Relaxed structures: Pm-3m MgPd(111) on Fm-3m Au(111)

3 cells of MgPd(111) on 7 of Au(111), with [1-21] along [2-31]; the film is strained by −0.1% and −0.1% in the plane and +0.2% along its normal. The learned potential PET-MAD placed the film on the substrate, for up to three pairs of terminations. DFT then relaxed up to 6 Å on each side of the interface, with the rest of the substrate held and the rest of the film rigid, and the same atoms of each slab alone.

The interface (35 Au, 21 Mg and 21 Pd atoms), relaxed in r2SCAN+rVV10:
77
Lattice="-1.4537 7.5535 0 -5.8147 -5.0357 0 0 0 38.4" pbc="T T F"
Au -5.813 -3.36 7.594
Au -4.359 -0.842 7.594
Au -1.452 -0.842 7.594
Au -5.813 1.676 7.594
Au -2.906 1.676 7.594
Au -4.359 4.194 7.594
Au -1.452 4.194 7.594
Au -4.361 -2.522 10.022
Au -5.814 -0.004 10.022
Au -2.907 -0.004 10.022
Au -4.361 2.514 10.022
Au -1.454 2.514 10.022
Au -2.907 5.032 10.022
Au -1.453 7.55 10.022
Au -5.815 -1.679 12.393
Au -2.907 -1.679 12.393
Au -4.361 0.839 12.393
Au -1.454 0.839 12.393
Au -5.815 3.357 12.393
Au -2.907 3.357 12.393
Au -1.454 5.875 12.393
Au -1.418 -0.862 14.71
Au -4.344 -0.8 14.712
Au -5.807 1.684 14.748
Au -4.389 4.186 14.71
Au -5.866 -3.38 14.813
Au -2.892 1.745 14.804
Au -1.39 4.163 14.802
Au -4.405 -2.395 17.023
Au -2.747 -0.002 17.021
Au -2.963 4.915 17.022
Au -5.68 0.033 17.163
Au -4.434 2.597 17.175
Au -1.461 7.428 17.176
Au -1.437 2.518 17.987
Pd -4.763 -3.758 19.261
Pd -3.745 0.988 19.262
Pd -1.597 5.291 19.258
Mg -5.214 -1.144 19.668
Mg -1.258 0.072 19.674
Mg -3.639 3.594 19.671
Pd -2.886 -1.675 20.908
Pd -1.432 2.519 20.852
Pd -5.793 1.679 20.964
Mg -4.825 -3.372 21.788
Mg -3.381 0.851 21.789
Mg -1.899 5.04 21.786
Pd -5.301 -0.849 22.612
Pd -0.957 0 22.607
Pd -3.846 3.366 22.611
Mg -1.426 2.516 23.548
Mg -2.88 -1.679 23.567
Mg -5.788 1.678 23.575
Pd -4.816 -3.359 24.467
Pd -3.362 0.837 24.467
Pd -1.909 5.034 24.467
Mg -5.301 -0.841 25.376
Mg -0.94 -0.002 25.376
Mg -3.847 3.355 25.376
Pd -2.878 -1.681 26.27
Pd -5.786 1.676 26.27
Pd -1.425 2.515 26.27
Mg -4.817 -3.36 27.145
Mg -3.363 0.836 27.145
Mg -1.909 5.033 27.145
Pd -5.303 -0.843 28.074
Pd -0.942 -0.004 28.074
Pd -3.849 3.353 28.074
Mg -2.882 -1.683 29.024
Mg -5.789 1.674 29.024
Mg -1.428 2.513 29.024
Pd -4.821 -3.36 29.765
Pd -3.367 0.836 29.765
Pd -1.913 5.032 29.765
Mg -5.307 -0.844 30.801
Mg -0.946 -0.004 30.801
Mg -3.853 3.353 30.801

The strained slab of Pm-3m MgPd(111) alone (21 Mg and 21 Pd atoms), relaxed in r2SCAN+rVV10:
42
Lattice="-1.4537 7.5535 0 -5.8147 -5.0357 0 0 0 25.6" pbc="T T F"
Pd -4.829 -3.352 7.038
Pd -3.376 0.845 7.038
Pd -1.922 5.041 7.038
Mg -5.312 -0.835 7.615
Mg -0.951 0.005 7.615
Mg -3.858 3.362 7.615
Pd -2.888 -1.675 8.561
Pd -5.795 1.682 8.561
Pd -1.434 2.521 8.561
Mg -4.826 -3.355 9.532
Mg -3.372 0.842 9.532
Mg -1.918 5.038 9.532
Pd -5.308 -0.838 10.425
Pd -0.947 0.002 10.425
Pd -3.854 3.359 10.425
Mg -2.884 -1.678 11.289
Mg -5.792 1.679 11.289
Mg -1.431 2.519 11.289
Pd -4.822 -3.357 12.221
Pd -3.368 0.839 12.221
Pd -1.915 5.036 12.221
Mg -5.306 -0.839 13.13
Mg -0.946 0 13.13
Mg -3.853 3.357 13.13
Pd -2.884 -1.679 14.024
Pd -5.792 1.678 14.024
Pd -1.431 2.517 14.024
Mg -4.823 -3.358 14.898
Mg -3.369 0.838 14.898
Mg -1.915 5.034 14.898
Pd -5.309 -0.841 15.827
Pd -0.948 -0.002 15.827
Pd -3.855 3.355 15.827
Mg -2.888 -1.681 16.778
Mg -5.795 1.676 16.778
Mg -1.434 2.515 16.778
Pd -4.826 -3.359 17.518
Pd -3.373 0.838 17.518
Pd -1.919 5.034 17.518
Mg -5.313 -0.842 18.554
Mg -0.952 -0.002 18.554
Mg -3.859 3.355 18.554

The interface (35 Au, 21 Mg and 21 Pd atoms), relaxed in r2SCAN+rVV10:
77
Lattice="-1.4537 7.5535 0 -5.8147 -5.0357 0 0 0 38.4" pbc="T T F"
Au -5.813 -3.36 7.671
Au -4.359 -0.842 7.671
Au -1.452 -0.842 7.671
Au -5.813 1.676 7.671
Au -2.906 1.676 7.671
Au -4.359 4.194 7.671
Au -1.452 4.194 7.671
Au -4.361 -2.522 10.098
Au -5.814 -0.004 10.098
Au -2.907 -0.004 10.098
Au -4.361 2.514 10.098
Au -1.454 2.514 10.098
Au -2.907 5.032 10.098
Au -1.453 7.55 10.098
Au -5.815 -1.679 12.47
Au -2.907 -1.679 12.47
Au -4.361 0.839 12.47
Au -1.454 0.839 12.47
Au -5.815 3.357 12.47
Au -2.907 3.357 12.47
Au -1.454 5.875 12.47
Au -1.448 4.18 14.731
Au -4.27 -0.875 14.831
Au -1.433 -0.719 14.797
Au -2.98 1.646 14.831
Au -5.779 -3.351 14.906
Au -5.804 1.688 14.885
Au -4.37 4.191 14.868
Au -2.829 5.21 16.99
Au -5.759 -0.162 17.054
Au -1.593 2.495 17.076
Au -4.442 -2.516 17.436
Au -7.085 2.391 17.429
Au -4.279 2.697 17.429
Au -2.778 0.009 18.298
Mg -5.256 0.981 19.287
Mg -0.649 1.661 19.298
Mg -3.852 4.913 19.299
Pd -3.173 2.454 20.107
Pd -4.691 -1.574 20.162
Pd -1.89 6.683 20.16
Mg -1.323 4.198 21.017
Mg -2.769 0.012 21.073
Mg -5.671 3.355 21.085
Pd -5.222 0.842 21.957
Pd -0.813 1.709 21.957
Pd -3.728 5.018 21.957
Mg -3.254 2.515 22.834
Mg -4.701 -1.67 22.853
Mg -1.805 6.726 22.851
Pd -2.769 0.008 23.785
Pd -5.673 3.363 23.797
Pd -1.319 4.202 23.787
Mg -5.193 0.847 24.679
Mg -0.832 1.686 24.679
Mg -3.739 5.043 24.679
Pd -4.708 -1.671 25.588
Pd -3.255 2.525 25.588
Pd -1.801 6.722 25.588
Mg -2.77 0.008 26.501
Mg -5.678 3.365 26.501
Mg -1.316 4.204 26.501
Pd -5.193 0.848 27.365
Pd -0.832 1.688 27.365
Pd -3.739 5.045 27.365
Mg -4.708 -1.67 28.254
Mg -3.254 2.527 28.254
Mg -1.801 6.723 28.254
Pd -2.768 0.011 29.239
Pd -5.675 3.368 29.239
Pd -1.314 4.208 29.239
Mg -5.191 0.851 30.135
Mg -0.83 1.69 30.135
Mg -3.737 5.048 30.135
Pd -4.708 -1.665 30.76
Pd -3.254 2.531 30.76
Pd -1.8 6.727 30.76

The strained slab of Pm-3m MgPd(111) alone (21 Mg and 21 Pd atoms), relaxed in r2SCAN+rVV10:
42
Lattice="-1.4537 7.5535 0 -5.8147 -5.0357 0 0 0 25.6" pbc="T T F"
Mg -5.18 0.85 7.063
Mg -0.82 1.69 7.063
Mg -3.725 5.047 7.063
Pd -4.697 -1.668 8.047
Pd -3.243 2.529 8.048
Pd -1.79 6.725 8.047
Mg -2.762 0.012 8.793
Mg -5.669 3.369 8.791
Mg -1.308 4.208 8.793
Pd -5.186 0.851 9.764
Pd -0.826 1.69 9.764
Pd -3.733 5.046 9.764
Mg -4.702 -1.668 10.677
Mg -3.249 2.528 10.678
Mg -1.795 6.725 10.677
Pd -2.764 0.01 11.556
Pd -5.672 3.367 11.555
Pd -1.31 4.207 11.555
Mg -5.192 0.85 12.473
Mg -0.831 1.689 12.473
Mg -3.738 5.046 12.473
Pd -4.707 -1.668 13.382
Pd -3.253 2.529 13.382
Pd -1.8 6.725 13.382
Mg -2.769 0.011 14.294
Mg -5.676 3.368 14.294
Mg -1.315 4.207 14.294
Pd -5.191 0.852 15.159
Pd -0.83 1.691 15.159
Pd -3.737 5.048 15.159
Mg -4.706 -1.666 16.048
Mg -3.253 2.53 16.048
Mg -1.799 6.726 16.048
Pd -2.766 0.015 17.032
Pd -5.674 3.372 17.032
Pd -1.313 4.211 17.032
Mg -5.189 0.854 17.929
Mg -0.828 1.694 17.929
Mg -3.735 5.051 17.929
Pd -4.706 -1.662 18.553
Pd -3.252 2.534 18.553
Pd -1.799 6.731 18.553
